Relaxed point defects in Cd2Ge2As3P (C2)

Each is one defect in a periodic cell, named by the atoms that it adds and removes. Nearby atoms may have rearranged, and its site needn't be the most stable one. Unless it was free, the lattice is the bulk crystal's, which may come from another functional.

Ti in place of one Cd atom (As36Cd23Ge24P12Ti, charge +2), relaxed in r2SCAN+rVV10:
96
Lattice="-0.8662 8.8811 -10.4308 12.538 -5.9207 -0.0247 -7.1352 -5.9207 -10.4184" pbc="T T T"
As 0.636 -1.401 -19.475
As -5.595 1.555 -19.438
Ge 1.294 0.096 -17.693
Ge -4.949 2.969 -17.586
As 5.606 -1.525 -17.122
As -0.555 1.537 -17.054
Ti 3.688 -2.935 -16.369
Cd -2.547 -0.021 -16.372
As 1.97 -1.247 -15.701
As -4.411 1.689 -15.598
Cd -0.003 -2.954 -14.956
Cd 6.179 -0.036 -14.953
Cd -6.354 0.049 -14.932
Cd -0.053 2.976 -14.91
As 4.143 -4.25 -14.293
As -1.996 -1.402 -14.218
As 4.23 1.552 -14.227
As -2.041 4.523 -14.185
Ge 2.325 -5.867 -13.726
Ge -3.889 -2.855 -13.698
Ge 2.395 0.088 -13.623
Ge -3.88 3.04 -13.635
P 0.488 -4.585 -13.057
P 6.781 -1.614 -13.055
P 0.485 1.306 -13.054
P -5.793 -1.605 -13.046
Ge 4.878 -8.805 -12.436
Ge -1.406 -5.823 -12.408
Ge 4.898 -2.818 -12.399
Ge -1.384 0.065 -12.385
Ge 4.866 3.044 -12.403
Ge -1.38 6.01 -12.378
As 3.05 -7.295 -11.898
As -3.265 -4.346 -11.875
As 2.999 4.5 -11.881
As 3.008 -1.421 -11.837
As -3.246 1.526 -11.839
As 9.31 1.551 -11.822
Cd 1.017 -8.832 -11.199
Cd -5.253 -5.893 -11.156
Cd 7.289 -5.939 -11.153
Cd 0.998 -2.967 -11.153
Cd 7.29 0.033 -11.169
Cd 1.006 2.967 -11.159
As 5.413 -4.209 -10.46
As 5.387 -10.127 -10.442
As -0.878 -7.159 -10.435
As -0.872 -1.263 -10.411
As 5.393 1.706 -10.441
As -0.89 4.682 -10.402
Cd 3.482 -5.868 -9.739
Cd -2.763 -2.97 -9.701
Cd 3.498 0.031 -9.684
Cd -2.76 2.949 -9.685
Cd 9.793 2.976 -9.653
Cd 3.528 5.909 -9.738
As 7.788 -7.357 -8.969
As 1.484 -4.368 -8.983
As 7.803 -1.391 -9.023
As 1.492 1.557 -8.998
Ge 5.878 -8.766 -8.488
Ge 5.93 -2.858 -8.474
Ge 5.916 3.05 -8.483
Ge -0.36 -5.855 -8.444
Ge -0.339 0.067 -8.441
Ge -0.285 6.002 -8.449
P 4.027 -7.515 -7.843
P -2.249 -4.596 -7.792
P 4.039 -1.637 -7.837
P -2.226 1.302 -7.812
P 4.039 4.288 -7.839
P 10.361 1.341 -7.697
Ge 8.434 -5.847 -7.175
Ge 2.164 -2.887 -7.181
Ge 8.389 0.081 -7.173
Ge 2.169 3.033 -7.192
As 6.568 -4.377 -6.678
As 6.544 1.559 -6.663
As 0.312 -1.419 -6.634
As 0.31 4.504 -6.635
Cd 10.85 -2.973 -5.973
Cd 4.562 -5.896 -5.938
Cd -1.684 -2.958 -5.922
Cd 4.555 -0.002 -5.947
As 8.944 -1.288 -5.251
As 8.947 -7.206 -5.211
As 2.692 -4.202 -5.205
As 2.683 1.71 -5.219
Cd 7.038 -2.984 -4.506
Cd 0.803 -0.001 -4.485
As 11.335 -4.385 -3.809
As 5.089 -1.399 -3.791
Ge 9.488 -5.86 -3.22
Ge 3.236 -2.868 -3.243
P 7.612 -4.598 -2.619
P 1.358 -1.628 -2.598

Ti in place of one Cd atom (As18Cd11Ge12P6Ti, charge +2), relaxed in HSE06:
48
Lattice="-3.5676 8.8811 -5.2092 3.5676 8.8811 5.2092 5.4028 0 -10.4432" pbc="T T T"
As 3.028 4.489 -11.878
As 2.888 10.329 -11.926
Ti 0.987 8.913 -11.162
As 5.404 1.723 -10.439
As 5.36 13.554 -10.426
Cd 3.472 5.991 -9.774
Cd 3.487 11.792 -9.736
As 1.417 7.599 -9.084
Ge 5.854 3.095 -8.494
Ge 6.003 8.957 -8.452
Ge 5.968 14.865 -8.459
P 4 4.353 -7.855
P 4.112 10.204 -7.859
P 4.096 16.138 -7.664
Ge 2.163 3.052 -7.276
Ge 2.217 9.026 -7.21
Ge 2.129 14.889 -7.162
As 0.326 4.523 -6.688
As 0.334 10.427 -6.656
As 6.63 7.478 -6.622
Cd 4.598 5.956 -5.953
Cd 4.586 11.843 -5.963
Cd -1.677 8.891 -5.932
As 2.846 1.738 -5.281
As 2.688 7.642 -5.258
As 2.669 13.518 -5.244
Cd 0.835 5.919 -4.52
Cd 0.781 11.815 -4.468
Cd 7.115 8.892 -4.433
As 5.116 4.532 -3.804
As -1.174 7.453 -3.785
As 5.054 10.401 -3.81
Ge 3.173 8.963 -3.263
Ge 3.185 14.851 -3.305
Ge 3.277 3.061 -3.211
P 1.36 4.263 -2.646
P 1.304 10.205 -2.573
P 1.361 16.12 -2.608
Ge -0.506 3.034 -1.977
Ge -0.517 14.886 -1.955
Ge -0.525 8.882 -1.94
As 3.848 7.474 -1.46
Cd 1.897 5.863 -0.722
Cd 1.88 11.867 -0.704
As 0.036 7.604 0.042
Cd 4.462 8.871 0.685
As 2.456 10.428 1.424
As 2.375 4.488 1.487

Ti in place of one Cd atom (As18Cd11Ge12P6Ti, charge +1, atomic moments summing to 0.9 μB), relaxed in HSE06:
48
Lattice="-3.5676 8.8811 -5.2092 3.5676 8.8811 5.2092 5.4028 0 -10.4432" pbc="T T T"
As 3.023 4.489 -11.882
As 2.927 10.382 -11.909
Ti 0.987 8.905 -11.168
As 5.42 7.623 -10.416
As 5.382 13.561 -10.437
Cd 3.48 5.962 -9.755
Cd 3.509 11.811 -9.738
As 1.449 7.538 -9.06
Ge 5.892 3.079 -8.483
Ge 5.979 8.961 -8.455
Ge 5.962 14.868 -8.465
P 4.016 4.316 -7.853
P 4.084 10.193 -7.849
P 4.095 16.113 -7.72
Ge 2.16 3.049 -7.247
Ge 2.189 8.994 -7.216
Ge 2.144 14.894 -7.179
As 0.312 4.506 -6.676
As 0.324 10.429 -6.666
As 6.605 7.481 -6.624
Cd 4.584 5.939 -5.953
Cd 4.573 11.848 -5.957
Cd -1.675 8.882 -5.931
As 2.809 1.75 -5.258
As 2.689 7.648 -5.247
As 2.669 13.543 -5.233
Cd 0.827 5.916 -4.517
Cd 0.788 11.822 -4.482
Cd 7.125 8.887 -4.443
As 5.113 4.523 -3.797
As -1.168 7.458 -3.773
As 5.078 10.411 -3.811
Ge 3.201 8.97 -3.263
Ge 3.207 14.867 -3.279
Ge 3.258 3.065 -3.231
P 1.352 4.269 -2.63
P 1.319 10.193 -2.59
P 1.356 16.114 -2.611
Ge -0.515 3.033 -1.978
Ge -0.528 14.896 -1.96
Ge -0.54 8.926 -1.947
As 3.857 7.477 -1.458
Cd 1.89 5.891 -0.723
Cd 1.877 11.848 -0.709
As 0.011 1.728 0.003
Cd 4.458 8.88 0.688
As 2.441 10.417 1.425
As 2.383 4.506 1.466

Ti in place of one Cd atom (As18Cd11Ge12P6Ti, atomic moments summing to 1.5 μB), relaxed in HSE06:
48
Lattice="-3.5676 8.8811 -5.2092 3.5676 8.8811 5.2092 5.4028 0 -10.4432" pbc="T T T"
As 3.017 4.496 -11.885
As 2.952 10.376 -11.911
Ti 0.991 8.897 -11.172
As 5.377 13.559 -10.44
Cd 3.477 5.969 -9.747
Cd 3.501 11.796 -9.749
As 1.466 7.537 -9.048
Ge 5.913 3.072 -8.466
Ge 5.96 8.963 -8.457
Ge 5.943 14.877 -8.472
P 4.023 4.307 -7.86
P 4.068 10.187 -7.835
P 4.083 16.112 -7.752
Ge 2.156 3.061 -7.21
Ge 2.183 8.961 -7.202
Ge 2.163 14.88 -7.211
As 0.298 4.514 -6.675
As 0.323 10.423 -6.662
As 6.601 7.483 -6.631
Cd 4.591 5.923 -5.952
Cd -1.675 8.877 -5.923
Cd 4.567 11.854 -5.948
As 2.77 1.737 -5.255
As 2.71 7.648 -5.224
As 2.671 13.564 -5.228
Cd 0.832 5.917 -4.515
Cd 0.8 11.828 -4.488
Cd 7.126 8.885 -4.448
As 5.093 4.494 -3.798
As -1.163 7.455 -3.767
As 5.094 10.429 -3.797
Ge 3.232 8.972 -3.251
Ge 3.224 14.889 -3.27
Ge 3.232 3.039 -3.247
P 1.347 4.267 -2.622
P 1.349 10.193 -2.599
P 1.351 16.118 -2.615
Ge -0.525 3.036 -1.977
Ge -0.526 8.958 -1.961
Ge -0.53 14.897 -1.965
As 3.874 7.459 -1.46
Cd 1.886 5.902 -0.727
Cd 1.873 11.852 -0.711
As 0.014 1.737 0.005
As 0.014 7.639 0.012
Cd 4.437 8.886 0.682
As 2.42 10.417 1.427
As 2.387 4.512 1.453

Ti in place of one Cd atom (As18Cd11Ge12P6Ti, charge -1, atomic moments summing to 2 μB), relaxed in HSE06:
48
Lattice="-3.5676 8.8811 -5.2092 3.5676 8.8811 5.2092 5.4028 0 -10.4432" pbc="T T T"
As 3.004 4.483 -11.89
As 2.859 10.335 -11.862
Ti 0.858 8.886 -11.248
As 5.406 7.661 -10.429
Cd 3.465 5.98 -9.767
Cd 3.471 11.773 -9.751
As 1.455 7.564 -9.151
Ge 5.962 8.973 -8.454
Ge 5.938 14.829 -8.511
Ge 5.915 3.058 -8.43
P 4.031 4.324 -7.868
P 4.069 10.193 -7.824
P 4.118 16.072 -7.764
Ge 2.175 3.083 -7.175
Ge 2.172 8.942 -7.246
Ge 2.193 14.863 -7.212
As 0.311 4.541 -6.681
As 0.322 10.421 -6.677
As 6.615 7.478 -6.633
Cd 4.592 5.927 -5.944
Cd -1.669 8.874 -5.916
Cd 4.57 11.836 -5.918
As 2.803 1.759 -5.222
As 2.718 7.66 -5.23
As 2.67 13.549 -5.218
Cd 0.82 5.958 -4.514
Cd 0.804 11.805 -4.485
Cd 7.158 8.874 -4.438
As 5.078 4.491 -3.786
As 5.133 10.43 -3.762
As -1.195 7.458 -3.749
Ge 3.243 14.912 -3.286
Ge 3.199 3.072 -3.223
Ge 3.263 8.965 -3.246
P 1.326 4.319 -2.599
P 1.371 10.17 -2.6
P 1.355 16.113 -2.61
Ge -0.522 3.049 -1.962
Ge -0.563 8.991 -1.956
Ge -0.521 14.874 -1.979
As 3.916 7.458 -1.444
Cd 1.89 5.945 -0.704
Cd 1.904 11.837 -0.737
As 0.029 1.747 0.015
As -0.026 13.501 -0.037
Cd 4.472 8.904 0.696
As 2.383 4.497 1.44
As 2.434 10.425 1.433

Ti in place of one Cd atom (As18Cd11Ge12P6Ti, charge -2), relaxed in HSE06:
48
Lattice="-3.5676 8.8811 -5.2092 3.5676 8.8811 5.2092 5.4028 0 -10.4432" pbc="T T T"
As 3.019 4.504 -11.894
As 2.824 10.32 -11.801
Ti 0.977 8.878 -11.168
As 5.356 13.556 -10.448
Cd 3.488 5.97 -9.743
Cd 3.459 11.813 -9.716
As 1.471 7.58 -9.157
Ge 5.919 14.897 -8.468
Ge 5.94 3.078 -8.409
Ge 5.957 8.981 -8.428
P 4.03 4.317 -7.853
P 4.085 10.228 -7.805
P 4.114 16.193 -7.699
Ge 2.207 8.946 -7.24
Ge 2.199 14.903 -7.214
Ge 2.183 3.05 -7.126
As 0.315 4.551 -6.699
As 0.356 10.423 -6.651
As 6.633 7.518 -6.589
Cd 4.604 5.933 -5.941
Cd -1.633 8.881 -5.869
Cd 4.569 11.888 -5.9
As 2.817 1.581 -5.255
As 2.72 7.661 -5.226
As 2.656 13.585 -5.212
Cd 0.819 5.946 -4.524
Cd 0.807 11.827 -4.453
Cd 7.176 8.967 -4.398
As 5.042 4.498 -3.766
As 5.116 10.467 -3.76
As -1.164 7.474 -3.684
Ge 3.211 2.984 -3.267
Ge 3.262 8.985 -3.255
Ge 3.225 14.94 -3.28
P 1.347 4.277 -2.641
P 1.371 10.185 -2.571
P 1.355 16.169 -2.586
Ge -0.511 3.06 -1.964
Ge -0.512 14.923 -1.971
Ge -0.553 9.014 -1.875
As 3.888 7.454 -1.465
Cd 1.904 5.898 -0.754
Cd 1.882 11.897 -0.727
As 0.074 1.778 0.013
As 0.047 7.633 0.047
Cd 4.377 8.875 0.689
As 2.398 10.449 1.433
As 2.395 4.555 1.451

Ti in place of one Cd atom (As18Cd11Ge12P6Ti, charge -4), loosely relaxed in HSE06:
48
Lattice="-3.5676 8.8811 -5.2092 3.5676 8.8811 5.2092 5.4028 0 -10.4432" pbc="T T T"
As 2.093 10.115 -11.54
Ti 0.126 8.782 -11.439
As 5.341 13.364 -10.508
Cd 3.498 6.147 -9.902
Cd 3.374 11.641 -9.792
As 1.288 7.642 -9.65
Ge 5.974 14.765 -8.573
Ge 5.933 8.974 -8.462
Ge 5.9 3.057 -8.225
P 4.061 15.928 -7.953
P 4.055 4.541 -7.94
P 4.006 10.113 -7.836
Ge 2.077 8.74 -7.403
Ge 2.248 3.281 -7.233
Ge 2.245 14.667 -7.225
As 0.339 10.389 -6.757
As 0.336 4.646 -6.71
As 6.56 13.352 -6.686
As 6.671 7.495 -6.625
Cd 4.546 6.058 -5.93
Cd 4.589 11.73 -5.942
Cd -1.592 8.84 -5.838
As 2.348 1.878 -5.233
As 2.771 7.825 -5.169
As 2.628 13.368 -5.211
Cd 0.912 6.062 -4.483
Cd 7.38 8.966 -4.522
Cd 0.723 11.654 -4.416
As 5.026 4.453 -3.857
As 5.378 10.499 -3.744
As -1.188 7.47 -3.629
Ge 3.295 14.897 -3.417
Ge 3.142 3.055 -3.262
Ge 3.496 9.068 -3.193
P 1.48 10.04 -2.581
P 1.414 4.449 -2.519
P 1.414 15.975 -2.467
Ge -0.531 14.787 -2
Ge -0.45 3.121 -1.939
Ge -0.781 9.3 -1.884
As 4.529 7.731 -1.376
Cd 1.983 11.81 -0.847
Cd 2.261 6.247 -0.687
As 0.101 7.751 -0.08
As 0.216 1.888 0.039
Cd 4.331 8.814 1.063
As 2.339 4.514 1.368
As 2.385 10.486 1.447

Ti in place of one Cd atom (As18Cd11Ge12P6Ti, charge -3, atomic moments summing to 0.9 μB), relaxed in HSE06:
48
Lattice="-3.5676 8.8811 -5.2092 3.5676 8.8811 5.2092 5.4028 0 -10.4432" pbc="T T T"
As 3.042 4.475 -11.886
As 2.355 10.207 -11.417
Ti 0.474 8.814 -11.254
As 5.391 7.707 -10.457
Cd 3.48 6.038 -9.771
Cd 3.492 11.804 -9.703
As 1.417 7.642 -9.231
Ge 5.97 14.778 -8.533
Ge 5.948 8.939 -8.443
Ge 5.975 2.986 -8.218
P 4.065 4.378 -7.886
P 4.095 10.205 -7.789
P 4.1 15.983 -7.823
Ge 2.177 8.97 -7.284
Ge 2.225 3.17 -7.177
Ge 2.206 14.798 -7.193
As 0.31 4.562 -6.654
As 6.681 7.497 -6.596
As 0.353 10.446 -6.643
Cd 4.608 5.965 -5.967
Cd -1.596 8.82 -5.863
Cd 4.616 11.838 -5.876
As 2.745 7.689 -5.258
As 2.566 1.812 -5.18
As 2.675 13.506 -5.175
Cd 0.788 6.052 -4.469
Cd 7.451 8.928 -4.47
Cd 0.797 11.772 -4.348
As 5.053 4.492 -3.792
As 5.415 10.469 -3.778
As -1.241 7.521 -3.597
Ge 3.464 9.094 -3.353
Ge 3.28 14.923 -3.278
Ge 3.181 3.065 -3.208
P 1.477 9.998 -2.657
P 1.347 4.368 -2.585
P 1.389 16.123 -2.591
Ge -0.476 3.032 -1.956
Ge -0.494 14.868 -2.02
Ge -0.773 9.28 -1.833
As 4.024 7.519 -1.541
Cd 1.912 11.745 -0.874
Cd 1.946 6.06 -0.709
As 0.008 13.454 -0.08
As 0.251 1.85 0.032
Cd 4.329 8.857 0.741
As 2.365 4.542 1.41
As 2.358 10.448 1.418

Co in place of one Cd atom (As18Cd11CoGe12P6, charge +1, atomic moments summing to 1.9 μB), relaxed in r2SCAN+rVV10:
48
Lattice="-3.5676 8.8811 -5.2092 3.5676 8.8811 5.2092 5.4028 0 -10.4432" pbc="T T T"
As 3.023 4.507 -11.872
As 2.8 10.313 -11.8
Co 0.988 8.906 -11.151
As 5.393 1.711 -10.435
As 5.378 13.609 -10.394
Cd 3.532 11.811 -9.75
Cd 3.499 5.957 -9.735
As 1.486 7.614 -9.214
Ge 5.992 8.958 -8.471
Ge 5.868 3.009 -8.429
Ge 5.911 14.945 -8.404
P 4.095 10.198 -7.854
P 4.004 4.302 -7.848
P 4.097 16.291 -7.61
Ge 2.195 8.952 -7.271
Ge 2.159 3.01 -7.208
Ge 2.179 14.943 -7.18
As 0.321 4.539 -6.687
As 0.338 10.42 -6.693
As 6.601 7.481 -6.633
Cd 4.576 5.928 -5.955
Cd 4.564 11.856 -5.966
Cd -1.676 8.883 -5.931
As 2.869 1.61 -5.307
As 2.685 7.652 -5.253
As 2.661 13.557 -5.243
Cd 0.829 5.922 -4.511
Cd 0.802 11.801 -4.507
Cd 7.092 8.864 -4.436
As 5.15 4.547 -3.798
As -1.17 7.476 -3.758
As 5.054 10.421 -3.815
As -1.191 13.328 -3.716
Ge 3.301 3.015 -3.306
Ge 3.268 14.906 -3.32
Ge 3.172 8.971 -3.248
P 1.382 4.244 -2.67
P 1.286 10.22 -2.568
P 1.377 16.121 -2.619
Ge -0.504 3.031 -1.982
Ge -0.525 14.885 -1.962
Ge -0.589 8.941 -1.915
As 3.826 7.461 -1.443
Cd 1.901 5.806 -0.715
Cd 1.866 11.901 -0.719
As 0.044 7.604 0.017
Cd 4.447 8.868 0.684
As 2.45 10.445 1.396

Co in place of one Cd atom (As18Cd11CoGe12P6, charge +3), relaxed in r2SCAN+rVV10:
48
Lattice="-3.5676 8.8811 -5.2092 3.5676 8.8811 5.2092 5.4028 0 -10.4432" pbc="T T T"
As 3.03 4.49 -11.845
As 2.748 10.225 -11.766
Co 0.97 8.934 -11.164
As 5.398 13.613 -10.374
Cd 3.531 5.949 -9.735
Cd 3.552 11.82 -9.708
As 1.465 7.666 -9.34
Ge 5.856 2.987 -8.415
Ge 6.043 8.945 -8.426
Ge 5.966 14.946 -8.375
P 4.125 10.186 -7.871
P 4 4.293 -7.83
P 4.172 16.364 -7.514
Ge 2.159 2.97 -7.253
Ge 2.205 8.984 -7.314
Ge 2.171 14.986 -7.165
As 0.367 4.567 -6.71
As 0.357 10.424 -6.692
As 6.629 7.463 -6.583
Cd 4.565 5.934 -5.963
Cd 4.547 11.863 -5.987
Cd -1.644 8.883 -5.92
As 2.914 1.558 -5.289
As 2.654 7.639 -5.302
As 2.651 13.561 -5.273
Cd 0.83 5.914 -4.504
Cd 0.804 11.788 -4.498
Cd 7.103 8.904 -4.411
As 5.169 4.572 -3.816
As 5.02 10.387 -3.84
As -1.142 7.509 -3.729
As -1.177 13.315 -3.676
Ge 3.233 14.91 -3.354
Ge 3.326 3.024 -3.292
Ge 3.12 8.957 -3.277
P 1.391 4.258 -2.673
P 1.385 16.143 -2.602
P 1.29 10.244 -2.547
Ge -0.475 3.035 -1.96
Ge -0.531 8.913 -1.857
Ge -0.498 14.882 -1.939
As 3.81 7.494 -1.449
Cd 1.941 5.762 -0.693
Cd 1.905 11.93 -0.716
As 0.018 1.697 0.013
As 0.091 7.574 0.068
Cd 4.415 8.861 0.704
As 2.453 10.47 1.414

Co in place of one Cd atom (As18Cd11CoGe12P6, charge -1, atomic moments summing to 1.8 μB), loosely relaxed in r2SCAN+rVV10:
48
Lattice="-3.5676 8.8811 -5.2092 3.5676 8.8811 5.2092 5.4028 0 -10.4432" pbc="T T T"
As 3.026 4.504 -11.887
As 2.748 10.236 -11.773
Co 0.875 8.87 -11.224
As 5.401 1.715 -10.429
As 5.368 13.568 -10.422
Cd 3.494 11.788 -9.779
Cd 3.462 5.97 -9.73
As 1.466 7.639 -9.281
Ge 5.964 8.964 -8.471
Ge 5.874 2.981 -8.388
Ge 5.907 14.923 -8.446
P 4.013 4.3 -7.86
P 4.085 10.214 -7.838
P 4.14 16.248 -7.626
Ge 2.187 8.935 -7.3
Ge 2.187 3.013 -7.17
Ge 2.211 14.942 -7.194
As 0.341 4.541 -6.697
As 0.355 10.414 -6.671
As 6.613 7.474 -6.643
Cd 4.581 5.919 -5.958
Cd -1.67 8.886 -5.928
Cd 4.572 11.86 -5.943
As 2.939 1.633 -5.261
As 2.684 7.644 -5.262
As 2.669 13.566 -5.232
Cd 0.819 5.921 -4.504
Cd 0.806 11.825 -4.497
Cd 7.107 8.863 -4.425
As 5.13 4.533 -3.787
As -1.174 7.469 -3.753
As 5.067 10.422 -3.789
Ge 3.269 3.035 -3.261
Ge 3.19 8.965 -3.254
Ge 3.283 14.943 -3.322
P 1.373 4.265 -2.629
P 1.308 10.211 -2.585
P 1.372 16.121 -2.621
Ge -0.511 3.037 -1.977
Ge -0.512 14.878 -1.976
Ge -0.604 8.988 -1.925
As 3.866 7.467 -1.442
Cd 1.898 5.872 -0.7
Cd 1.885 11.892 -0.73
As 0.022 7.615 0.011
Cd 4.498 8.916 0.686
As 2.442 10.427 1.409
As 2.348 4.445 1.488

Co in place of one Cd atom (As18Cd11CoGe12P6, charge -2, atomic moments summing to 1.1 μB), loosely relaxed in r2SCAN+rVV10:
48
Lattice="-3.5676 8.8811 -5.2092 3.5676 8.8811 5.2092 5.4028 0 -10.4432" pbc="T T T"
As 3.027 4.507 -11.904
As 2.701 10.202 -11.78
Co 0.939 8.832 -11.139
As 5.343 13.581 -10.427
Cd 3.466 11.78 -9.809
Cd 3.488 5.931 -9.72
As 1.497 7.595 -9.286
Ge 5.947 8.969 -8.496
Ge 5.889 2.957 -8.397
Ge 5.841 14.957 -8.425
P 4.071 10.221 -7.852
P 4.026 4.267 -7.85
P 4.133 16.378 -7.588
Ge 2.186 8.918 -7.303
Ge 2.243 14.982 -7.21
Ge 2.195 2.984 -7.143
As 0.345 4.535 -6.705
As 6.608 7.476 -6.678
As 0.355 10.414 -6.696
Cd 4.59 5.911 -5.963
Cd -1.664 8.877 -5.933
Cd 4.585 11.855 -5.944
As 2.981 1.539 -5.295
As 2.694 7.644 -5.254
As 2.687 13.579 -5.251
Cd 0.812 5.924 -4.511
Cd 7.108 8.85 -4.453
Cd 0.824 11.832 -4.521
As 5.123 4.535 -3.78
As -1.197 7.457 -3.755
As 5.079 10.419 -3.786
Ge 3.26 3.008 -3.311
Ge 3.199 8.97 -3.25
Ge 3.287 14.939 -3.318
P 1.377 4.256 -2.644
P 1.31 10.22 -2.596
P 1.366 16.12 -2.627
Ge -0.512 3.04 -1.99
Ge -0.517 14.869 -1.999
Ge -0.622 9.001 -1.947
As 3.859 7.46 -1.444
Cd 1.878 5.881 -0.724
Cd 1.872 11.907 -0.733
As -0.001 1.708 -0.006
As 0.004 7.623 -0.012
Cd 4.493 8.905 0.676
As 2.437 10.426 1.395
As 2.346 4.443 1.456

Co in place of one Cd atom (As18Cd11CoGe12P6, atomic moments summing to 2.6 μB), relaxed in r2SCAN+rVV10:
48
Lattice="-3.5676 8.8811 -5.2092 3.5676 8.8811 5.2092 5.4028 0 -10.4432" pbc="T T T"
As 3.028 4.512 -11.869
As 2.838 10.29 -11.819
Co 0.999 8.892 -11.161
As 5.403 1.716 -10.436
As 5.374 13.604 -10.393
Cd 3.518 11.803 -9.76
Cd 3.491 5.966 -9.72
As 1.474 7.597 -9.193
Ge 5.975 8.962 -8.468
Ge 5.884 3.006 -8.422
Ge 5.912 14.948 -8.408
P 4.013 4.286 -7.848
P 4.082 10.196 -7.849
P 4.097 16.272 -7.628
Ge 2.184 8.957 -7.266
Ge 2.164 3.012 -7.203
Ge 2.184 14.941 -7.197
As 0.327 4.532 -6.691
As 0.339 10.423 -6.68
As 6.596 7.478 -6.633
Cd 4.575 5.924 -5.957
Cd 4.565 11.866 -5.967
Cd -1.671 8.88 -5.932
As 2.863 1.609 -5.302
As 2.683 7.649 -5.255
As 2.665 13.57 -5.242
Cd 0.826 5.913 -4.506
Cd 0.802 11.823 -4.498
Cd 7.1 8.875 -4.441
As 5.13 4.525 -3.798
As -1.165 7.467 -3.758
As 5.06 10.424 -3.815
Ge 3.277 3.009 -3.3
Ge 3.191 8.97 -3.254
Ge 3.256 14.918 -3.306
P 1.377 4.238 -2.658
P 1.314 10.217 -2.579
P 1.361 16.119 -2.619
Ge -0.515 3.035 -1.982
Ge -0.526 14.89 -1.959
Ge -0.563 8.96 -1.932
As 3.841 7.458 -1.45
Cd 1.898 5.833 -0.719
Cd 1.872 11.903 -0.715
As 0.038 7.61 0.012
Cd 4.445 8.887 0.683
As 2.431 10.433 1.406
As 2.367 4.46 1.491

Co in place of one Cd atom (As18Cd11CoGe12P6, charge +2, atomic moments summing to 1.3 μB), loosely relaxed in r2SCAN+rVV10:
48
Lattice="-3.5676 8.8811 -5.2092 3.5676 8.8811 5.2092 5.4028 0 -10.4432" pbc="T T T"
As 3.012 4.499 -11.877
As 2.79 10.303 -11.797
Co 0.979 8.899 -11.164
As 5.402 1.717 -10.439
As 5.391 13.62 -10.389
Cd 3.519 5.95 -9.76
Cd 3.551 11.811 -9.764
As 1.464 7.607 -9.259
Ge 6.005 8.947 -8.456
Ge 5.869 3.01 -8.429
Ge 5.912 14.955 -8.405
P 4.002 4.307 -7.856
P 4.098 10.189 -7.87
P 4.086 16.297 -7.58
Ge 2.193 8.953 -7.3
Ge 2.164 3.002 -7.236
Ge 2.15 14.947 -7.201
As 0.332 4.547 -6.701
As 0.345 10.412 -6.694
As 6.609 7.47 -6.611
Cd 4.568 5.931 -5.967
Cd 4.549 11.846 -5.986
Cd -1.669 8.879 -5.928
As 2.882 1.597 -5.297
As 2.671 7.642 -5.278
As 2.645 13.557 -5.272
Cd 0.827 5.914 -4.515
Cd 0.792 11.788 -4.509
Cd 7.092 8.891 -4.438
As 5.162 4.548 -3.822
As -1.163 7.473 -3.761
As 5.038 10.416 -3.829
As -1.188 13.336 -3.71
Ge 3.321 3.016 -3.301
Ge 3.155 8.962 -3.27
Ge 3.235 14.892 -3.343
P 1.388 4.235 -2.689
P 1.274 10.21 -2.57
P 1.376 16.132 -2.622
Ge -0.498 3.029 -1.996
Ge -0.512 14.888 -1.962
Ge -0.59 8.92 -1.905
As 3.803 7.463 -1.455
Cd 1.909 5.783 -0.726
Cd 1.875 11.9 -0.735
As 0.063 7.594 0.025
Cd 4.439 8.86 0.668
As 2.447 10.443 1.385

Co in place of one Cd atom (As18Cd11CoGe12P6, charge +1, atomic moments summing to 2.1 μB), relaxed in HSE06:
48
Lattice="-3.5676 8.8811 -5.2092 3.5676 8.8811 5.2092 5.4028 0 -10.4432" pbc="T T T"
As 3.027 4.509 -11.88
As 2.872 10.335 -11.837
Co 1.002 8.889 -11.155
As 5.399 1.718 -10.436
As 5.381 13.598 -10.412
Cd 3.519 11.812 -9.754
Cd 3.497 5.951 -9.734
As 1.487 7.569 -9.137
Ge 5.97 8.96 -8.47
Ge 5.892 3.014 -8.438
Ge 5.913 14.918 -8.428
P 4.022 4.294 -7.849
P 4.076 10.198 -7.849
P 4.086 16.224 -7.682
Ge 2.168 3.019 -7.203
Ge 2.18 8.958 -7.248
Ge 2.182 14.917 -7.187
As 0.323 4.528 -6.685
As 0.328 10.429 -6.686
As 6.593 7.482 -6.646
Cd 4.576 5.924 -5.95
Cd 4.573 11.852 -5.958
Cd -1.677 8.88 -5.928
As 2.828 1.653 -5.285
As 2.688 7.66 -5.246
As 2.676 13.565 -5.234
Cd 0.825 5.918 -4.513
Cd 7.095 8.869 -4.457
Cd 0.805 11.819 -4.508
As 5.122 4.532 -3.79
As -1.175 7.467 -3.76
As 5.068 10.425 -3.803
Ge 3.27 3.019 -3.295
Ge 3.254 14.901 -3.295
Ge 3.192 8.97 -3.25
P 1.372 4.257 -2.65
P 1.311 10.217 -2.585
P 1.366 16.123 -2.618
Ge -0.511 3.032 -1.976
Ge -0.525 14.891 -1.962
Ge -0.563 8.953 -1.942
As 3.847 7.464 -1.452
Cd 1.893 5.841 -0.71
Cd 1.873 11.884 -0.711
As 0.029 7.629 0.008
Cd 4.44 8.88 0.684
As 2.43 10.437 1.417
As 2.376 4.472 1.486
